Relaxed crystal structures

SrLaTiO4 (Fmm2), relaxed in r2SCAN+U:
{"group": "Fmm2", "cell": {"a": 5.459, "b": 5.675, "c": 12.633}, "sites": [["Sr", "4a", 0, 0, 0], ["La", "4a", 0, 0, 0.287], ["Ti", "4a", 0, 0, 0.641], ["O", "4a", 0, 0, 0.4698], ["O", "4a", 0, 0, 0.8101], ["O", "8b", 0.25, 0.25, 0.1478]]}

Sr2TiVO6 (P4/mbm), relaxed in r2SCAN+U:
{"group": "P4/mbm", "cell": {"a": 5.472, "c": 7.845}, "sites": [["V", "2d", 0, 0.5, 0], ["Ti", "2c", 0, 0.5, 0.5], ["Sr", "4e", 0, 0, 0.2521], ["O", "4f", 0, 0.5, 0.2498], ["O", "4g", 0.2395, 0.7395, 0], ["O", "4h", 0.2496, 0.7496, 0.5]]}
